Relaxed structures: P-3m1 Sb2Te(0001) on Fm-3m Ni(111)

4 cells of Sb2Te(0001) on 13 of Ni(111), with [1-210] along [3-41]; the film is strained by +2.5% and +2.5% in the plane and −3.6% along its normal. The learned potential PET-MAD placed the film on the substrate, for up to three pairs of terminations. DFT then relaxed up to 6 Å on each side of the interface, with the rest of the substrate held and the rest of the film rigid, and the same atoms of each slab alone.

The interface (78 Ni, 24 Sb and 12 Te atoms), relaxed in r2SCAN+rVV10:
114
Lattice="-2.4529 8.4972 0 -6.1324 -6.3729 0 0 0 40.32" pbc="T T F"
Ni -6.132 -3.541 6.818
Ni -3.679 -3.541 6.818
Ni -7.359 -1.416 6.818
Ni -4.906 -1.416 6.818
Ni -2.453 -1.416 6.818
Ni -6.132 0.708 6.818
Ni -3.679 0.708 6.818
Ni -1.226 0.708 6.818
Ni -7.359 2.832 6.818
Ni -4.906 2.832 6.818
Ni -2.453 2.832 6.818
Ni -3.679 4.957 6.818
Ni -2.453 7.081 6.818
Ni -6.132 -4.957 8.82
Ni -4.906 -2.832 8.82
Ni -6.132 -0.708 8.82
Ni -3.679 -0.708 8.82
Ni -1.226 -0.708 8.82
Ni -7.359 1.416 8.82
Ni -4.906 1.416 8.82
Ni -2.453 1.416 8.82
Ni -6.132 3.54 8.82
Ni -3.679 3.54 8.82
Ni -1.226 3.54 8.82
Ni -4.906 5.665 8.82
Ni -2.453 5.665 8.82
Ni -4.906 -4.249 10.823
Ni -6.132 -2.124 10.823
Ni -3.679 -2.124 10.823
Ni -7.359 0 10.823
Ni -4.906 0 10.823
Ni -2.453 0 10.823
Ni 0 0 10.823
Ni -6.132 2.124 10.823
Ni -3.679 2.124 10.823
Ni -1.226 2.124 10.823
Ni -4.906 4.249 10.823
Ni -2.453 4.249 10.823
Ni -3.679 6.373 10.823
Ni -6.13 -3.536 12.822
Ni -3.677 -3.541 12.829
Ni -7.36 -1.416 12.822
Ni -4.905 -1.415 12.831
Ni -2.45 -1.416 12.816
Ni -6.127 0.708 12.82
Ni -3.679 0.708 12.829
Ni -1.225 0.71 12.831
Ni -7.359 2.83 12.821
Ni -4.906 2.837 12.821
Ni -2.45 2.83 12.823
Ni -3.677 4.956 12.831
Ni -2.451 7.083 12.829
Ni -6.118 -4.946 14.82
Ni -4.897 -2.831 14.829
Ni -6.138 -0.713 14.82
Ni -3.664 -0.725 14.825
Ni -1.236 -0.709 14.822
Ni -7.346 1.409 14.813
Ni -4.899 1.421 14.812
Ni -2.446 1.408 14.833
Ni -6.134 3.535 14.816
Ni -3.664 3.527 14.822
Ni -1.218 3.539 14.809
Ni -4.89 5.675 14.823
Ni -2.45 5.663 14.83
Ni -6.129 -6.344 16.761
Ni -4.896 -4.255 16.837
Ni -6.126 -2.126 16.817
Ni -7.353 -0.004 16.837
Ni -4.929 -0.028 16.756
Ni -6.126 2.117 16.805
Ni -3.674 2.113 16.843
Ni -1.218 2.114 16.808
Ni -4.868 4.228 16.759
Ni -2.452 4.239 16.809
Ni -3.667 6.372 16.845
Ni -3.668 -2.139 16.85
Ni -2.453 -0.009 16.85
Sb -1.223 3.526 18.949
Sb -4.081 0.464 18.967
Sb -5.733 4.715 18.97
Sb -2.476 7.529 18.967
Sb -5.613 -4.712 20.469
Sb -6.591 -0.365 20.453
Sb -3.726 2.986 20.468
Sb -2.466 -1.405 20.573
Sb -4.917 -2.15 22.584
Sb -1.871 1.072 22.591
Sb -6.142 2.124 22.567
Sb -3.056 5.319 22.597
Sb -4.296 0.375 24.098
Sb -1.23 3.561 24.098
Sb -5.523 4.623 24.098
Sb -2.456 7.81 24.098
Te -5.526 -4.582 26.519
Te -2.459 -1.396 26.519
Te -6.752 -0.334 26.519
Te -3.686 2.853 26.519
Sb -4.913 -2.103 28.154
Sb -1.847 1.084 28.154
Sb -6.14 2.146 28.154
Sb -3.074 5.333 28.154
Te -4.3 0.379 30.027
Te -1.233 3.565 30.027
Te -5.526 4.627 30.027
Te -2.46 7.814 30.027
Sb -5.525 -4.574 31.947
Sb -2.459 -1.387 31.947
Sb -6.752 -0.325 31.947
Sb -3.685 2.861 31.947
Te -4.911 -2.099 33.571
Te -1.845 1.088 33.571
Te -6.138 2.15 33.571
Te -3.071 5.336 33.571

The strained slab of P-3m1 Sb2Te(0001) alone (24 Sb and 12 Te atoms), relaxed in r2SCAN+rVV10:
36
Lattice="-2.4529 8.4972 0 -6.1324 -6.3729 0 0 0 28" pbc="T T F"
Sb -4.309 0.309 6.604
Sb -1.243 3.496 6.605
Sb -5.536 4.558 6.604
Sb -2.469 7.745 6.605
Sb -5.534 -4.645 8.095
Sb -2.468 -1.459 8.095
Sb -6.76 -0.396 8.095
Sb -3.695 2.79 8.095
Sb -4.917 -2.135 10.38
Sb -1.85 1.052 10.379
Sb -6.143 2.114 10.38
Sb -3.077 5.301 10.38
Sb -4.301 0.353 11.862
Sb -1.235 3.539 11.862
Sb -5.527 4.601 11.862
Sb -2.461 7.788 11.862
Te -5.53 -4.604 14.283
Te -2.464 -1.418 14.283
Te -6.757 -0.356 14.283
Te -3.691 2.831 14.283
Sb -4.918 -2.125 15.918
Sb -1.852 1.062 15.918
Sb -6.145 2.124 15.918
Sb -3.078 5.31 15.918
Te -4.304 0.356 17.791
Te -1.238 3.543 17.791
Te -5.531 4.605 17.791
Te -2.465 7.791 17.791
Sb -5.53 -4.596 19.71
Sb -2.464 -1.41 19.71
Sb -6.756 -0.347 19.71
Sb -3.69 2.839 19.71
Te -4.916 -2.121 21.334
Te -1.85 1.065 21.334
Te -6.143 2.127 21.334
Te -3.076 5.314 21.334

The interface (78 Ni, 24 Sb and 12 Te atoms), relaxed in r2SCAN+rVV10:
114
Lattice="-2.4529 8.4972 0 -6.1324 -6.3729 0 0 0 40.32" pbc="T T F"
Ni -6.132 -3.541 6.759
Ni -3.679 -3.541 6.759
Ni -7.359 -1.416 6.759
Ni -4.906 -1.416 6.759
Ni -2.453 -1.416 6.759
Ni -6.132 0.708 6.759
Ni -3.679 0.708 6.759
Ni -1.226 0.708 6.759
Ni -7.359 2.832 6.759
Ni -4.906 2.832 6.759
Ni -2.453 2.832 6.759
Ni -3.679 4.957 6.759
Ni -2.453 7.081 6.759
Ni -6.132 -4.957 8.762
Ni -4.906 -2.832 8.762
Ni -6.132 -0.708 8.762
Ni -3.679 -0.708 8.762
Ni -1.226 -0.708 8.762
Ni -7.359 1.416 8.762
Ni -4.906 1.416 8.762
Ni -2.453 1.416 8.762
Ni -6.132 3.54 8.762
Ni -3.679 3.54 8.762
Ni -1.226 3.54 8.762
Ni -4.906 5.665 8.762
Ni -2.453 5.665 8.762
Ni -4.906 -4.249 10.765
Ni -6.132 -2.124 10.765
Ni -3.679 -2.124 10.765
Ni -7.359 0 10.765
Ni -4.906 0 10.765
Ni -2.453 0 10.765
Ni 0 0 10.765
Ni -6.132 2.124 10.765
Ni -3.679 2.124 10.765
Ni -1.226 2.124 10.765
Ni -4.906 4.249 10.765
Ni -2.453 4.249 10.765
Ni -3.679 6.373 10.765
Ni -6.13 -3.538 12.771
Ni -3.68 -3.54 12.761
Ni -7.357 -1.418 12.763
Ni -4.904 -1.411 12.762
Ni -2.45 -1.416 12.769
Ni -6.133 0.71 12.762
Ni -3.679 0.711 12.771
Ni -1.225 0.71 12.76
Ni -7.359 2.835 12.769
Ni -4.902 2.833 12.76
Ni -2.452 2.834 12.77
Ni -3.679 4.962 12.762
Ni -2.451 7.082 12.772
Ni -6.125 -0.708 14.745
Ni -6.123 3.536 14.747
Ni -3.671 3.542 14.748
Ni -6.14 -4.954 14.764
Ni -4.892 -2.82 14.762
Ni -3.673 -0.704 14.764
Ni -1.211 -0.699 14.765
Ni -7.357 1.413 14.767
Ni -4.911 1.415 14.764
Ni -2.441 1.402 14.766
Ni -1.216 3.536 14.77
Ni -4.904 5.662 14.753
Ni -2.439 5.654 14.764
Ni -4.899 -4.208 16.709
Ni -3.712 2.1 16.711
Ni -4.9 4.245 16.727
Ni -3.64 6.348 16.714
Ni -6.121 -2.131 16.75
Ni -3.668 -2.13 16.767
Ni -7.362 -0.008 16.752
Ni -4.9 0.005 16.755
Ni -2.444 -0.006 16.777
Ni -8.576 2.124 16.777
Ni -6.126 2.127 16.766
Ni -1.224 2.12 16.783
Ni -2.453 4.242 16.77
Te -2.116 -1.573 18.884
Te -6.128 -0.709 18.878
Te -2.767 2.62 18.886
Te -7.386 3.209 18.879
Sb -4.388 -2.603 20.576
Sb -5.347 1.773 20.573
Sb -2.514 5.137 20.567
Sb -1.216 0.724 20.768
Te -4.896 4.252 22.435
Te -6.797 -3.12 22.462
Te -3.687 -0.071 22.459
Te -7.896 1.102 22.462
Sb -4.894 -4.932 24.383
Sb -1.827 -1.746 24.383
Sb -6.12 -0.684 24.383
Sb -3.054 2.503 24.383
Te -4.28 -2.454 26.018
Te -1.214 0.732 26.018
Te -5.506 1.794 26.018
Te -2.44 4.981 26.018
Sb -6.733 -3.164 28.441
Sb -3.667 0.022 28.441
Sb -7.959 1.084 28.441
Sb -4.893 4.271 28.441
Sb -4.894 -4.939 29.902
Sb -1.828 -1.752 29.902
Sb -6.12 -0.69 29.902
Sb -3.054 2.496 29.902
Sb -4.282 -2.445 32.173
Sb -1.216 0.742 32.173
Sb -5.509 1.804 32.173
Sb -2.442 4.99 32.173
Sb -6.731 -3.158 33.639
Sb -3.665 0.029 33.639
Sb -7.958 1.091 33.639
Sb -4.891 4.277 33.639

The strained slab of P-3m1 Sb2Te(0001) alone (24 Sb and 12 Te atoms), relaxed in r2SCAN+rVV10:
36
Lattice="-2.4529 8.4972 0 -6.1324 -6.3729 0 0 0 28" pbc="T T F"
Te -4.902 -4.958 6.627
Te -1.835 -1.772 6.627
Te -6.128 -0.71 6.627
Te -3.062 2.477 6.627
Sb -4.28 -2.448 8.248
Sb -1.214 0.739 8.248
Sb -5.506 1.801 8.248
Sb -2.44 4.987 8.248
Te -6.743 -3.189 10.169
Te -3.676 -0.003 10.169
Te -7.969 1.06 10.169
Te -4.903 4.246 10.169
Sb -4.899 -4.94 12.077
Sb -1.833 -1.754 12.077
Sb -6.125 -0.692 12.077
Sb -3.059 2.495 12.077
Te -4.285 -2.462 13.711
Te -1.219 0.724 13.711
Te -5.512 1.786 13.711
Te -2.446 4.973 13.711
Sb -6.738 -3.172 16.135
Sb -3.672 0.014 16.135
Sb -7.965 1.076 16.135
Sb -4.899 4.263 16.135
Sb -4.899 -4.947 17.596
Sb -1.833 -1.76 17.596
Sb -6.125 -0.698 17.596
Sb -3.059 2.488 17.596
Sb -4.287 -2.453 19.866
Sb -1.221 0.734 19.866
Sb -5.514 1.796 19.866
Sb -2.448 4.982 19.866
Sb -6.736 -3.166 21.332
Sb -3.67 0.021 21.332
Sb -7.963 1.083 21.332
Sb -4.897 4.269 21.332
